Relaxed structures from a DFT study of the gas-phase oxidative addition MoCp(CO)(NO) + NH3 → MoH(NH2)Cp(CO)(NO)

They can include metastable forms and fragments. Learned potentials proposed many of the starting structures.

A free molecule (6 C, 8 H, 1 Mo, 2 N and 2 O atoms, singlet), relaxed in ωB97X-D3(BJ):
19
pbc="F F F"
Mo -0.463 -0.365 -0.031
C 0.59 0.768 1.754
H 0.08 0.923 2.703
C 0.601 1.674 0.652
H 0.104 2.643 0.611
C 1.405 1.097 -0.364
H 1.573 1.508 -1.358
C 1.878 -0.162 0.085
H 2.507 -0.849 -0.478
C 1.37 -0.367 1.405
H 1.555 -1.235 2.037
C -2.443 -0.006 -0.368
O -3.551 0.17 -0.562
H -1.487 -0.373 1.319
N -0.549 -0.059 -2.111
H -0.94 0.826 -2.421
H -1.051 -0.778 -2.619
N -0.606 -2.123 -0.136
O -0.574 -3.29 -0.119

The reactants' complex (6 C, 8 H, 1 Mo, 2 N and 2 O atoms, singlet), relaxed in ωB97X-D3(BJ):
19
pbc="F F F"
Mo 0.039 -0.459 0.371
C 0.662 0.691 -1.606
H 0.618 0.244 -2.599
C 1.77 0.613 -0.693
H 2.723 0.123 -0.882
C 1.424 1.37 0.463
H 2.056 1.523 1.338
C 0.116 1.92 0.275
H -0.416 2.572 0.966
C -0.341 1.487 -0.998
H -1.313 1.724 -1.436
C 0.66 -2.213 -0.218
O 1.137 -3.206 -0.576
N 0.163 -0.949 2.068
O 0.322 -1.217 3.208
N -2.142 -0.973 0.1
H -2.316 -1.809 0.649
H -2.388 -1.19 -0.86
H -2.775 -0.252 0.431
